Relaxed surfaces of GaN (P63mc)

Miller indices refer to the conventional cell with roughly a = 3.2 Å, c = 5.2 Å. A slab's termination, or an adsorbate's site, needn't be the most stable one. Unless it was free, the lattice is the bulk crystal's, which may come from another functional.

A (10-10) slab (12 Ga and 12 N atoms), relaxed in r2SCAN:
24
Lattice="3.1832 0 0 0 5.1834 0 0 0 28.6424" pbc="T T F"
N 1.592 1.942 6.997
Ga 1.592 0.149 7.242
Ga 0 2.563 7.791
N 0 4.511 7.872
N 0 1.949 9.726
Ga 0 0.01 9.772
Ga 1.592 2.57 10.629
N 1.592 4.531 10.647
N 1.592 1.944 12.484
Ga 1.592 5.177 12.493
Ga 0 2.58 13.398
N 0 4.534 13.402
N 0 1.942 15.24
Ga 0 5.172 15.245
Ga 1.592 2.585 16.149
N 1.592 4.536 16.158
N 1.592 1.939 17.996
Ga 1.592 5.162 18.013
Ga 0 2.601 18.87
N 0 4.541 18.917
N 0 1.92 20.77
Ga 0 5.155 20.851
Ga 1.592 2.741 21.4
N 1.592 4.533 21.645

A (11-20) slab (14 Ga and 14 N atoms), relaxed in r2SCAN:
28
Lattice="5.1834 0 0 0 5.5134 0 0 0 23.4895" pbc="T T F"
N 4.51 1.829 6.966
N 1.918 3.685 6.966
Ga 2.7 2.02 7.176
Ga 0.108 3.493 7.176
N 1.933 0.917 8.55
Ga 5.167 0.903 8.511
Ga 2.575 4.61 8.511
N 4.525 4.596 8.55
N 4.536 1.828 10.148
N 1.945 3.686 10.148
Ga 2.582 1.844 10.166
Ga 5.174 3.669 10.166
N 1.939 0.918 11.745
Ga 5.168 0.92 11.745
Ga 2.576 4.593 11.745
N 4.531 4.595 11.745
Ga 2.582 1.844 13.324
N 4.536 1.828 13.341
N 1.945 3.686 13.341
Ga 5.174 3.669 13.324
N 1.933 0.917 14.94
N 4.525 4.596 14.94
Ga 5.167 0.903 14.979
Ga 2.575 4.61 14.979
Ga 2.7 2.02 16.313
Ga 0.108 3.493 16.313
N 4.51 1.829 16.524
N 1.918 3.685 16.524

A (21-30) slab (20 Ga and 20 N atoms), relaxed in r2SCAN:
40
Lattice="5.1834 0 0 0 8.4218 0 0 0 23.6647" pbc="T T F"
N 1.92 6.597 6.947
Ga 0.118 6.451 7.196
N 4.506 4.788 7.335
Ga 2.696 5.017 7.509
N 1.93 1.208 8.02
Ga 2.561 7.867 8.236
Ga 0.13 1.111 8.261
N 4.512 7.818 8.306
Ga 5.17 4.178 9.023
N 1.933 4.19 9.064
Ga 2.573 2.382 9.348
N 4.518 2.393 9.402
N 1.945 7.213 10.069
Ga 5.177 7.186 10.113
Ga 2.575 5.42 10.461
N 4.532 5.392 10.453
N 1.94 1.81 11.134
Ga 5.176 1.81 11.167
Ga 2.569 8.42 11.456
N 4.528 8.42 11.465
N 1.937 4.814 12.199
Ga 5.16 4.814 12.209
Ga 2.585 3.002 12.498
N 4.532 3.002 12.53
N 1.941 7.842 13.212
Ga 5.167 7.814 13.204
Ga 2.586 6.048 13.552
N 4.537 6.022 13.595
N 1.926 2.419 14.262
Ga 5.165 2.431 14.317
Ga 2.578 0.635 14.641
N 4.525 0.622 14.601
Ga 2.721 3.701 15.403
N 1.92 5.416 15.359
Ga 5.152 5.368 15.429
N 4.522 3.605 15.644
Ga 0.105 8.217 16.156
N 1.915 0.024 16.33
Ga 2.71 6.784 16.469
N 4.512 6.637 16.717
